Relaxed structures from a DFT study of these cases:
- (benzene)(1,3-cyclohexadiene)ruthenium adsorbed on a full inhibitor layer of (dimethylamino)trimethylsilane (bound by SiMe3(NMe2) + H* → SiC3H9* + C2H7N; 0.7 per nm²) on methylated amorphous SiO2 (a model of SiOCH), with 2.8 Si-CH3 and 1.4 OH per nm²
- the reaction O-H* + Ru(C6H6)(chd) → O-Ru(C6H6)(chd·H)* (Ru(C6H6)(chd) = (benzene)(1,3-cyclohexadiene)ruthenium) at a full inhibitor layer of (dimethylamino)trimethylsilane (bound by SiMe3(NMe2) + H* → SiC3H9* + C2H7N; 0.7 per nm²) on methylated amorphous SiO2 (a model of SiOCH), with 2.8 Si-CH3 and 1.4 OH per nm²

They can include metastable forms and reference structures, such as a clean host or a free molecule. Learned potentials proposed many of the starting structures, and made any amorphous part.

A slab (C19H42O56RuSi30), relaxed in r2SCAN+rVV10 with the first 34 atoms held:
148
Lattice="12.0481 0 0 -0.1842 12.0409 0 0 0 30" pbc="T T F"
H 6.495 8.504 6
H 1.397 2.37 6.221
H 5.891 4.253 6.189
H 11.44 11.547 6.236
O 0.269 11.591 6.618
O 0.771 2.226 6.933
O 8.161 3.645 7.092
H 10.633 4.226 7.212
Si 6.606 3.958 7.436
Si 6.571 8.685 7.449
Si 0.771 0.764 7.654
O 7.192 10.182 7.744
H 2.94 4.14 7.884
Si 9.444 3.98 8.027
O 5.941 2.668 8.148
O 7.549 7.546 8.092
O 5.076 8.57 8.086
O 2.237 0.405 8.21
O 6.488 5.182 8.481
O 9.145 0.083 8.704
O 11.695 0.874 8.784
O 9.067 5.368 8.81
O 3.884 10.753 8.875
O 9.703 2.679 8.951
Si 7.654 6.183 8.968
Si 7.948 10.878 9.001
Si 3.326 0.06 9.346
Si 10.2 1.178 9.301
Si 4.285 9.267 9.312
O 8.806 9.659 9.647
O 2.968 8.441 9.835
O 6.863 11.426 10.101
O 5.329 9.28 10.562
O 2.308 11.819 10.685
Si 3.02 4.299 9.33
O 3.027 5.894 9.462
O 4.474 1.162 9.663
Si 5.37 2.513 9.671
O 4.385 3.742 9.991
O 1.804 3.609 10.155
O 7.3 6.468 10.512
Si 2.854 7.022 10.575
O 6.539 2.626 10.81
O 10.325 1.085 10.904
Si 9.198 9.479 11.213
O 1.408 6.785 11.273
O 11.728 3.254 11.543
O 10.676 10.03 11.478
O 4.134 7.033 11.585
Si 1.298 3.318 11.668
O 9.018 7.965 11.718
Si 7.09 11.467 11.716
Si 10.47 2.326 11.934
O 9.044 3.151 11.875
Si 7.673 7.088 11.95
Si 4.971 8.4 11.918
Si 7.58 2.411 12.04
Si 2 0.299 12.127
O 7.934 0.845 12.061
O 8.169 10.346 12.098
O 1.973 1.933 12.214
O 0.306 11.848 12.324
O 6.41 7.964 12.518
O 1.676 4.577 12.651
Si 1.146 6.125 12.737
O 5.861 11.272 12.749
Si 11.427 10.618 12.779
O 3.981 9.249 12.869
O 7.994 5.947 13.02
O 11.683 6.148 13.325
O 0.287 9.377 13.274
O 2.723 11.613 13.259
O 10.769 1.815 13.425
O 7.073 2.757 13.541
H 9.23 3.89 13.736
O 1.918 7.177 13.726
O 10.398 11.242 13.88
Si 3.352 10.281 13.951
Si 1.125 8.486 14.335
Si 5.959 11.253 14.416
Si 10.325 0.698 14.514
O 9.185 4.285 14.617
Si 8.495 5.768 14.563
H 7.034 9.11 14.708
O 8.772 1.003 14.827
H 8.261 10.369 14.751
O 6.222 0.732 14.939
Si 7.382 1.865 14.912
Si 11.279 6.497 14.904
O 9.693 6.828 14.92
O 2.269 9.489 14.878
O 4.517 10.727 14.951
C 7.25 10.119 15.061
H 2.244 1.149 15.287
H 6.234 5.449 15.434
O 0.04 7.867 15.361
H 1.537 2.741 15.581
H 11.534 4.163 15.608
H 3.223 6.731 15.649
C 7.104 6.041 15.718
H 6.809 7.092 15.688
O 11.183 0.848 15.842
C 11.802 5.135 16.021
C 1.822 1.8 16.057
H 0.834 5.179 16.192
H 7.205 10.115 16.153
C 7.249 2.778 16.497
H 6.346 3.389 16.537
C 3.777 6.653 16.576
H 8.112 3.407 16.697
H 4.162 8.785 16.738
H 1.04 10.709 16.72
H 2.622 2.012 16.772
H 3.447 4.521 16.773
H 7.357 5.805 16.752
Si 0.378 0.995 16.918
H 11.32 5.236 16.996
C 3.919 5.396 17.207
C 4.313 7.811 17.188
H 7.174 2.026 17.286
C 0.659 11.341 17.524
H 0.374 7.24 17.93
H 11.449 3.007 17.98
H 11.855 10.833 17.981
C 11.799 2.034 18.328
H 1.448 11.415 18.278
C 4.672 5.265 18.411
C 5.039 7.691 18.399
H 0.953 4.877 18.646
Ru 3.058 6.761 18.708
H 10.965 1.538 18.83
C 0.948 7.019 18.823
H 4.778 4.3 18.889
H 5.419 8.577 18.892
C 5.233 6.415 18.998
H 0.531 2.209 19.073
H 1.532 9.092 19.249
C 1.263 5.7 19.285
C 1.596 8.054 19.556
H 5.761 6.338 19.94
C 2.441 7.578 20.61
C 1.243 5.388 20.768
H 1.734 4.426 20.936
H 0.206 5.265 21.11
H 3.1 8.315 21.064
C 1.95 6.498 21.554
H 2.803 6.095 22.105
H 1.28 6.936 22.306

A slab (C19H42O56RuSi30), relaxed in r2SCAN+rVV10 with the first 34 atoms held:
148
Lattice="12.0481 0 0 -0.1842 12.0409 0 0 0 30" pbc="T T F"
H 6.495 8.504 6
H 1.397 2.37 6.221
H 5.891 4.253 6.189
H 11.44 11.547 6.236
O 0.269 11.591 6.618
O 0.771 2.226 6.933
O 8.161 3.645 7.092
H 10.633 4.226 7.212
Si 6.606 3.958 7.436
Si 6.571 8.685 7.449
Si 0.771 0.764 7.654
O 7.192 10.182 7.744
H 2.94 4.14 7.884
Si 9.444 3.98 8.027
O 5.941 2.668 8.148
O 7.549 7.546 8.092
O 5.076 8.57 8.086
O 2.237 0.405 8.21
O 6.488 5.182 8.481
O 9.145 0.083 8.704
O 11.695 0.874 8.784
O 9.067 5.368 8.81
O 3.884 10.753 8.875
O 9.703 2.679 8.951
Si 7.654 6.183 8.968
Si 7.948 10.878 9.001
Si 3.326 0.06 9.346
Si 10.2 1.178 9.301
Si 4.285 9.267 9.312
O 8.806 9.659 9.647
O 2.968 8.441 9.835
O 6.863 11.426 10.101
O 5.329 9.28 10.562
O 2.308 11.819 10.685
Si 3.018 4.298 9.331
O 3.017 5.893 9.466
O 4.473 1.164 9.663
Si 5.369 2.514 9.671
O 4.385 3.744 9.99
O 1.804 3.603 10.156
O 7.299 6.469 10.512
Si 2.852 7.023 10.578
O 6.539 2.629 10.81
O 10.327 1.086 10.904
Si 9.2 9.48 11.213
O 1.409 6.788 11.286
O 11.731 3.255 11.547
O 10.678 10.029 11.478
O 4.135 7.033 11.584
Si 1.301 3.315 11.67
O 9.018 7.966 11.718
Si 7.091 11.468 11.716
Si 10.471 2.326 11.935
O 9.046 3.152 11.875
Si 7.672 7.09 11.948
Si 4.971 8.4 11.917
Si 7.582 2.413 12.038
Si 2.003 0.296 12.129
O 7.935 0.847 12.057
O 8.172 10.349 12.097
O 1.974 1.93 12.217
O 0.311 11.842 12.329
O 6.41 7.967 12.517
O 1.685 4.573 12.651
Si 1.155 6.12 12.749
O 5.863 11.273 12.749
Si 11.432 10.612 12.78
O 3.98 9.248 12.869
O 7.992 5.951 13.02
O 11.695 6.133 13.347
O 0.29 9.367 13.272
O 2.73 11.612 13.26
O 10.769 1.812 13.424
O 7.075 2.756 13.54
H 9.226 3.901 13.743
O 1.928 7.171 13.738
O 10.406 11.236 13.884
Si 3.356 10.279 13.953
Si 1.131 8.482 14.336
Si 5.961 11.253 14.416
Si 10.324 0.693 14.511
O 9.18 4.297 14.623
Si 8.493 5.782 14.564
H 7.038 9.113 14.714
H 8.267 10.371 14.727
O 8.768 0.993 14.817
O 6.218 0.733 14.941
Si 7.383 1.861 14.909
Si 11.278 6.5 14.919
O 9.693 6.841 14.915
O 2.269 9.492 14.88
O 4.523 10.72 14.954
C 7.26 10.125 15.055
H 2.216 1.132 15.248
H 6.228 5.472 15.435
O 0.05 7.866 15.367
H 1.569 2.734 15.619
H 11.495 4.174 15.667
C 7.101 6.06 15.719
H 6.811 7.112 15.695
O 11.172 0.855 15.845
H 2.951 6.297 15.841
C 1.828 1.764 16.051
C 11.76 5.151 16.071
H 7.231 10.131 16.148
H 0.782 5.184 16.291
C 7.265 2.778 16.492
H 6.378 3.411 16.524
H 8.141 3.386 16.694
C 3.609 6.283 16.701
H 0.989 10.675 16.693
H 2.647 1.918 16.761
H 7.355 5.818 16.752
H 3.74 8.448 16.821
Si 0.377 0.975 16.911
H 3.64 4.118 16.854
H 11.234 5.28 17.021
C 4.069 7.51 17.25
H 7.166 2.03 17.283
C 3.997 5.049 17.28
C 0.631 11.311 17.504
H 0.585 7.309 17.949
H 11.48 2.996 17.972
H 11.821 10.817 17.966
C 11.825 2.023 18.326
H 1.428 11.36 18.252
C 4.851 5.037 18.41
C 4.892 7.507 18.392
H 10.992 1.54 18.842
H 0.597 4.928 18.825
H 5.207 8.439 18.842
H 5.14 4.1 18.87
Ru 3.071 6.326 18.859
C 1.057 7.111 18.91
C 5.264 6.262 18.983
H 0.569 2.195 19.059
C 1.082 5.746 19.344
H 1.171 9.173 19.442
H 5.852 6.257 19.892
C 0.917 8.228 19.924
H 11.916 8.316 20.24
C 1.933 5.51 20.461
H 2.126 4.508 20.829
C 2.6 6.682 20.941
C 1.832 7.975 21.129
H 2.543 8.796 21.249
H 3.4 6.517 21.66
H 1.253 7.932 22.061

A slab (C19H42O56RuSi30), relaxed in r2SCAN+rVV10 with the first 34 atoms held:
148
Lattice="12.0481 0 0 -0.1842 12.0409 0 0 0 30" pbc="T T F"
H 6.495 8.504 6
H 1.397 2.37 6.221
H 5.891 4.253 6.189
H 11.44 11.547 6.236
O 0.269 11.591 6.618
O 0.771 2.226 6.933
O 8.161 3.645 7.092
H 10.633 4.226 7.212
Si 6.606 3.958 7.436
Si 6.571 8.685 7.449
Si 0.771 0.764 7.654
O 7.192 10.182 7.744
H 2.94 4.14 7.884
Si 9.444 3.98 8.027
O 5.941 2.668 8.148
O 7.549 7.546 8.092
O 5.076 8.57 8.086
O 2.237 0.405 8.21
O 6.488 5.182 8.481
O 9.145 0.083 8.704
O 11.695 0.874 8.784
O 9.067 5.368 8.81
O 3.884 10.753 8.875
O 9.703 2.679 8.951
Si 7.654 6.183 8.968
Si 7.948 10.878 9.001
Si 3.326 0.06 9.346
Si 10.2 1.178 9.301
Si 4.285 9.267 9.312
O 8.806 9.659 9.647
O 2.968 8.441 9.835
O 6.863 11.426 10.101
O 5.329 9.28 10.562
O 2.308 11.819 10.685
Si 3.019 4.299 9.331
O 3.025 5.895 9.462
O 4.474 1.163 9.663
Si 5.37 2.513 9.671
O 4.385 3.743 9.992
O 1.803 3.608 10.154
O 7.299 6.468 10.513
Si 2.854 7.022 10.575
O 6.54 2.626 10.811
O 10.326 1.085 10.904
Si 9.2 9.479 11.213
O 1.408 6.785 11.275
O 11.729 3.254 11.546
O 10.678 10.029 11.475
O 4.135 7.033 11.584
Si 1.3 3.317 11.669
O 9.02 7.963 11.719
Si 7.091 11.466 11.716
Si 10.471 2.325 11.936
O 9.045 3.15 11.876
Si 4.971 8.401 11.918
Si 7.581 2.41 12.04
Si 7.673 7.088 11.95
Si 2.001 0.299 12.128
O 7.935 0.844 12.061
O 8.171 10.345 12.097
O 1.975 1.933 12.215
O 0.307 11.846 12.326
O 6.409 7.966 12.518
O 1.681 4.577 12.65
Si 1.15 6.124 12.739
O 5.862 11.271 12.75
Si 11.429 10.615 12.778
O 3.979 9.25 12.868
O 7.991 5.947 13.021
O 11.688 6.14 13.331
O 0.289 9.374 13.272
O 2.727 11.615 13.26
O 10.769 1.812 13.425
O 7.074 2.755 13.542
H 9.231 3.89 13.73
O 1.921 7.178 13.727
O 10.398 11.237 13.878
Si 3.353 10.281 13.951
Si 1.127 8.486 14.335
Si 5.962 11.252 14.418
Si 10.326 0.693 14.513
O 9.192 4.284 14.612
Si 8.498 5.766 14.563
H 7.026 9.107 14.731
H 8.263 10.359 14.729
O 8.772 0.998 14.828
O 6.221 0.732 14.942
Si 7.384 1.863 14.914
Si 11.282 6.496 14.908
O 9.695 6.828 14.918
O 2.27 9.49 14.879
O 4.52 10.723 14.952
C 7.256 10.121 15.062
H 2.239 1.163 15.316
H 6.237 5.456 15.45
O 0.044 7.867 15.362
H 11.516 4.168 15.638
H 3.164 6.589 15.642
H 1.551 2.755 15.651
C 7.116 6.038 15.728
H 6.83 7.091 15.709
O 11.187 0.841 15.839
C 11.8 5.142 16.037
C 1.821 1.797 16.102
H 0.833 5.175 16.2
H 7.231 10.137 16.155
C 7.257 2.778 16.498
H 6.357 3.393 16.54
C 3.738 6.531 16.558
H 8.124 3.402 16.697
H 4.148 8.663 16.651
H 2.62 1.978 16.827
H 3.386 4.411 16.829
H 7.378 5.793 16.757
H 1.069 10.714 16.751
Si 0.365 0.987 16.936
H 11.326 5.262 17.014
C 4.298 7.7 17.125
C 3.879 5.292 17.225
H 7.18 2.025 17.287
C 0.642 11.332 17.543
H 11.395 2.987 17.981
H 0.379 7.264 17.962
H 11.826 10.805 17.956
C 11.759 2.022 18.338
C 5.052 7.608 18.322
H 1.393 11.41 18.335
C 4.656 5.188 18.418
H 0.9 4.891 18.697
Ru 3.063 6.713 18.703
H 10.93 1.515 18.837
C 0.964 7.035 18.847
H 5.455 8.504 18.778
H 4.763 4.236 18.921
C 5.245 6.349 18.955
H 0.483 2.214 19.088
H 1.615 9.095 19.244
C 1.245 5.712 19.321
C 1.654 8.059 19.56
H 5.793 6.295 19.887
C 2.501 7.567 20.606
C 1.232 5.422 20.809
H 1.684 4.442 20.985
H 3.191 8.289 21.04
H 0.195 5.349 21.166
C 1.996 6.513 21.57
H 2.849 6.083 22.103
H 1.36 6.979 22.335

A slab (C7H28O56Si30), relaxed in r2SCAN+rVV10 with the first 34 atoms held:
121
Lattice="12.0481 0 0 -0.1842 12.0409 0 0 0 27.5" pbc="T T F"
H 6.495 8.504 6
H 1.397 2.37 6.221
H 5.891 4.253 6.189
H 11.44 11.547 6.235
O 0.269 11.591 6.618
O 0.771 2.226 6.933
O 8.161 3.645 7.092
H 10.633 4.226 7.212
Si 6.606 3.958 7.436
Si 6.571 8.685 7.449
Si 0.771 0.764 7.654
O 7.192 10.182 7.743
H 2.94 4.14 7.884
Si 9.444 3.98 8.027
O 5.941 2.668 8.148
O 7.549 7.546 8.092
O 5.076 8.57 8.086
O 2.237 0.405 8.21
O 6.488 5.182 8.481
O 9.145 0.083 8.704
O 11.695 0.874 8.784
O 9.067 5.368 8.81
O 3.884 10.753 8.875
O 9.703 2.679 8.951
Si 7.654 6.183 8.968
Si 7.948 10.878 9
Si 3.326 0.06 9.347
Si 10.2 1.178 9.301
Si 4.285 9.267 9.312
O 8.806 9.659 9.647
O 2.968 8.441 9.835
O 6.863 11.426 10.101
O 5.329 9.28 10.562
O 2.308 11.819 10.685
Si 3.016 4.299 9.331
O 3.014 5.894 9.466
O 4.473 1.164 9.663
Si 5.368 2.515 9.67
O 4.384 3.745 9.99
O 1.803 3.604 10.155
O 7.304 6.466 10.515
Si 2.85 7.023 10.579
O 6.539 2.631 10.808
O 10.325 1.086 10.904
Si 9.201 9.484 11.213
O 1.409 6.787 11.29
O 11.729 3.255 11.546
O 10.678 10.036 11.479
O 4.136 7.031 11.582
Si 1.3 3.315 11.67
O 9.021 7.969 11.719
Si 7.091 11.468 11.715
Si 10.471 2.325 11.937
O 9.045 3.151 11.882
Si 7.675 7.093 11.949
Si 4.971 8.399 11.916
Si 7.579 2.413 12.038
Si 2.006 0.296 12.13
O 7.932 0.848 12.057
O 8.173 10.351 12.098
O 1.973 1.93 12.215
O 0.316 11.839 12.337
O 6.41 7.965 12.517
O 1.681 4.573 12.653
O 5.862 11.271 12.746
Si 1.155 6.121 12.754
Si 11.433 10.61 12.785
O 3.979 9.246 12.867
O 8 5.96 13.028
O 0.281 9.358 13.274
O 2.739 11.615 13.256
O 10.774 1.81 13.425
O 11.693 6.132 13.355
O 7.067 2.759 13.538
H 9.212 3.89 13.736
O 1.928 7.169 13.744
O 10.41 11.237 13.891
Si 3.357 10.278 13.953
Si 1.133 8.481 14.338
Si 5.961 11.251 14.413
Si 10.321 0.696 14.513
O 9.178 4.285 14.618
Si 8.498 5.772 14.568
H 7.07 9.121 14.676
O 8.764 0.997 14.807
H 8.274 10.4 14.752
O 6.215 0.731 14.937
Si 7.378 1.86 14.904
Si 11.29 6.498 14.93
O 9.699 6.819 14.949
O 2.265 9.498 14.875
O 4.526 10.716 14.951
C 7.265 10.127 15.05
H 2.224 1.054 15.239
H 6.238 5.425 15.435
O 0.053 7.869 15.375
H 1.517 2.653 15.477
C 7.092 6.042 15.718
H 6.783 7.088 15.665
H 11.39 4.198 15.782
O 11.147 0.864 15.86
C 1.814 1.735 15.989
H 0.86 5.077 16.075
C 11.818 5.157 16.072
H 7.211 10.104 16.142
C 7.261 2.761 16.497
H 6.337 3.335 16.568
H 2.628 1.982 16.676
H 8.108 3.417 16.678
H 0.919 10.651 16.666
H 7.354 5.826 16.754
Si 0.381 0.969 16.897
H 11.505 5.386 17.093
H 7.235 2 17.281
C 0.609 11.298 17.488
H 11.615 3.033 18.004
H 11.8 10.832 17.979
H 1.433 11.323 18.206
C 11.883 2.026 18.328
H 11.013 1.587 18.822
H 0.631 2.114 19.071

A slab (C19H42O56RuSi30), relaxed in r2SCAN+rVV10 with the first 34 atoms held:
148
Lattice="12.0481 0 0 -0.1842 12.0409 0 0 0 30" pbc="T T F"
H 6.495 8.504 6
H 1.397 2.37 6.221
H 5.891 4.253 6.189
H 11.44 11.547 6.235
O 0.269 11.591 6.618
O 0.771 2.226 6.933
O 8.161 3.645 7.092
H 10.633 4.226 7.212
Si 6.606 3.958 7.436
Si 6.571 8.685 7.449
Si 0.771 0.764 7.654
O 7.192 10.182 7.744
H 2.94 4.14 7.884
Si 9.444 3.98 8.027
O 5.941 2.668 8.148
O 7.549 7.546 8.092
O 5.076 8.57 8.086
O 2.237 0.405 8.21
O 6.488 5.182 8.481
O 9.145 0.083 8.704
O 11.695 0.874 8.784
O 9.067 5.368 8.81
O 3.884 10.753 8.875
O 9.703 2.679 8.951
Si 7.654 6.183 8.968
Si 7.948 10.878 9.001
Si 3.326 0.06 9.346
Si 10.2 1.178 9.301
Si 4.285 9.267 9.312
O 8.806 9.659 9.647
O 2.968 8.441 9.835
O 6.863 11.426 10.101
O 5.329 9.28 10.562
O 2.308 11.819 10.685
Si 3.023 4.286 9.321
O 3.059 5.883 9.449
O 4.476 1.158 9.663
Si 5.365 2.512 9.661
O 4.378 3.734 9.997
O 1.803 3.563 10.11
O 7.324 6.366 10.556
Si 2.862 7.013 10.552
O 6.544 2.652 10.772
O 10.364 1.105 10.901
O 1.4 6.754 11.206
Si 9.178 9.462 11.208
O 10.663 9.975 11.507
Si 1.324 3.291 11.636
O 11.755 3.283 11.559
O 4.117 7.046 11.594
O 8.999 7.932 11.629
O 9.064 3.201 11.743
Si 7.103 11.499 11.73
Si 10.466 2.378 11.907
Si 4.985 8.399 11.916
O 7.963 0.886 11.984
Si 7.628 2.46 11.958
Si 7.697 7.032 11.988
Si 1.958 0.266 12.116
O 8.157 10.345 12.098
O 1.948 1.896 12.208
O 0.277 11.785 12.303
O 6.413 7.933 12.501
O 1.805 4.547 12.574
Si 1.202 6.066 12.661
Si 11.408 10.568 12.804
O 5.923 11.362 12.847
O 4.053 9.273 12.911
O 8.079 6.088 13.237
O 2.651 11.562 13.248
O 11.753 5.983 13.267
O 10.707 1.849 13.408
O 0.214 9.318 13.376
O 7.126 2.824 13.454
O 1.946 7.145 13.637
H 10.085 8.302 13.871
O 10.399 11.237 13.891
H 8.511 9.054 14.04
Si 3.31 10.267 13.961
H 5.324 5.194 14.173
Si 1.107 8.368 14.341
Si 10.255 0.697 14.446
H 4.827 7.602 14.544
C 9.204 8.367 14.509
Si 5.858 11.436 14.514
O 8.666 0.88 14.67
Si 8.564 6.646 14.75
Si 7.418 1.936 14.811
Si 11.527 6.072 14.912
O 2.256 9.399 14.863
O 6.123 0.956 14.979
O 4.397 10.874 14.968
C 4.804 5.495 15.075
O 9.959 5.844 15.175
C 4.531 6.881 15.288
O 0.093 7.579 15.348
H 8.053 10.577 15.34
H 6.788 9.332 15.374
H 0.091 3.779 15.51
H 9.523 8.794 15.462
C 6.999 10.395 15.502
H 1.505 4.846 15.604
O 11.058 0.945 15.81
C 0.434 4.775 15.803
H 4.744 3.497 15.896
O 7.492 6.445 15.873
H 8.791 3.418 16.099
C 4.525 4.545 16.06
C 7.778 3.026 16.228
H 7.117 3.888 16.314
C 3.919 7.312 16.477
H 6.764 10.645 16.543
H 3.703 8.361 16.629
H 0.072 10.249 16.693
H 1.335 11.482 16.747
H 0.287 4.877 16.882
Ru 5.775 6.221 17.003
H 7.752 2.466 17.166
H 8.18 8.249 17.188
C 0.434 11.119 17.247
Si 11.349 0.389 17.336
C 4.048 5.004 17.325
H 8.814 5.374 17.37
C 3.675 6.368 17.505
H 9.288 10.823 17.454
H 0.767 2.292 17.917
H 8.956 0.377 18.006
C 9.596 11.701 18.028
H 3.911 4.3 18.138
C 7.978 8.064 18.243
H 0.722 10.774 18.244
C 11.902 1.86 18.332
H 11.134 2.638 18.326
C 8.525 5.572 18.4
C 6.532 7.673 18.448
H 3.279 6.699 18.457
H 9.95 7.201 18.473
C 7.044 5.344 18.609
H 5.836 8.489 18.63
C 8.925 6.996 18.795
H 8.152 9.01 18.768
H 6.745 4.34 18.901
H 9.068 4.856 19.028
C 6.232 6.417 19.054
H 9.735 11.381 19.064
H 0.049 1.588 19.372
H 5.359 6.264 19.679
H 8.909 7.064 19.889

A slab (C19H42O56RuSi30), relaxed in r2SCAN+rVV10 with the first 34 atoms held:
148
Lattice="12.0481 0 0 -0.1842 12.0409 0 0 0 30" pbc="T T F"
H 6.495 8.504 6
H 1.397 2.37 6.221
H 5.891 4.253 6.189
H 11.44 11.547 6.235
O 0.269 11.591 6.618
O 0.771 2.226 6.933
O 8.161 3.645 7.092
H 10.633 4.226 7.212
Si 6.606 3.958 7.436
Si 6.571 8.685 7.449
Si 0.771 0.764 7.654
O 7.192 10.182 7.744
H 2.94 4.14 7.884
Si 9.444 3.98 8.027
O 5.941 2.668 8.148
O 7.549 7.546 8.092
O 5.076 8.57 8.086
O 2.237 0.405 8.21
O 6.488 5.182 8.481
O 9.145 0.083 8.704
O 11.695 0.874 8.784
O 9.067 5.368 8.81
O 3.884 10.753 8.875
O 9.703 2.679 8.951
Si 7.654 6.183 8.968
Si 7.948 10.878 9.001
Si 3.326 0.06 9.346
Si 10.2 1.178 9.301
Si 4.285 9.267 9.312
O 8.806 9.659 9.647
O 2.968 8.441 9.835
O 6.863 11.426 10.101
O 5.329 9.28 10.562
O 2.308 11.819 10.685
Si 3.024 4.285 9.321
O 3.058 5.882 9.449
O 4.475 1.158 9.664
Si 5.366 2.512 9.661
O 4.38 3.734 9.997
O 1.806 3.559 10.111
O 7.323 6.365 10.555
Si 2.864 7.013 10.551
O 6.545 2.649 10.771
O 10.365 1.106 10.902
O 1.402 6.755 11.206
Si 9.179 9.461 11.208
O 10.663 9.976 11.51
Si 1.327 3.289 11.638
O 11.758 3.281 11.561
O 4.121 7.045 11.592
O 9 7.931 11.625
O 9.065 3.201 11.74
Si 7.103 11.498 11.73
Si 10.467 2.378 11.907
Si 4.989 8.397 11.916
O 7.964 0.885 11.987
Si 7.629 2.46 11.957
Si 7.7 7.029 11.986
Si 1.961 0.265 12.117
O 8.156 10.343 12.098
O 1.951 1.895 12.211
O 0.279 11.786 12.309
O 6.418 7.932 12.5
O 1.808 4.548 12.573
Si 1.204 6.067 12.661
Si 11.405 10.571 12.808
O 5.923 11.36 12.846
O 4.059 9.261 12.922
O 8.084 6.083 13.231
O 2.656 11.555 13.244
O 11.755 5.979 13.265
O 10.705 1.852 13.41
O 0.209 9.322 13.386
O 7.127 2.828 13.453
O 1.944 7.148 13.638
H 10.084 8.298 13.859
O 10.393 11.243 13.891
H 8.508 9.048 14.035
Si 3.314 10.262 13.962
Si 1.103 8.369 14.346
Si 10.251 0.702 14.448
H 5.301 4.912 14.364
H 4.803 7.342 14.476
C 9.205 8.362 14.5
Si 5.859 11.438 14.513
O 8.663 0.889 14.677
Si 8.567 6.64 14.744
Si 7.412 1.943 14.813
Si 11.528 6.066 14.91
O 2.256 9.399 14.866
O 6.119 0.959 14.974
O 4.4 10.874 14.969
C 4.802 5.309 15.241
O 9.961 5.838 15.172
C 4.524 6.712 15.305
O 0.091 7.572 15.349
H 6.79 9.334 15.367
H 8.056 10.58 15.358
H 0.103 3.772 15.507
H 9.527 8.79 15.451
C 6.998 10.397 15.505
H 1.512 4.845 15.6
O 11.053 0.946 15.814
C 0.44 4.77 15.8
O 7.488 6.441 15.861
C 7.747 3.034 16.24
H 8.815 3.268 16.241
H 7.216 3.984 16.207
H 4.759 3.415 16.277
C 4.54 4.474 16.328
C 3.941 7.274 16.448
H 3.722 8.332 16.487
H 6.746 10.639 16.543
H 11.334 10.012 16.595
H 0.874 10.783 16.595
H 0.296 4.872 16.879
Ru 5.815 6.23 17.061
H 8.201 8.291 17.099
C -0.07 10.709 17.139
H 7.512 2.53 17.18
Si 11.356 0.334 17.318
H 8.867 5.41 17.36
C 4.088 5.069 17.543
H 1.343 1.708 17.564
C 3.74 6.452 17.586
H 8.867 11.559 17.7
H 0.143 10.263 18.114
C 9.738 0.181 18.232
C 0.437 1.552 18.156
C 8.038 8.136 18.164
H 9.253 1.154 18.338
H 11.993 2.521 18.273
H 10.022 7.291 18.345
H 3.968 4.46 18.432
C 8.607 5.652 18.389
C 6.602 7.744 18.43
H 3.374 6.887 18.508
H 5.904 8.561 18.602
C 7.134 5.425 18.65
C 9.012 7.092 18.715
H 8.224 9.1 18.653
H 6.85 4.431 18.985
H 9.172 4.964 19.03
H 0.738 1.205 19.147
C 6.33 6.509 19.087
H 9.703 11.811 19.234
H 5.475 6.372 19.742
H 9.04 7.2 19.805
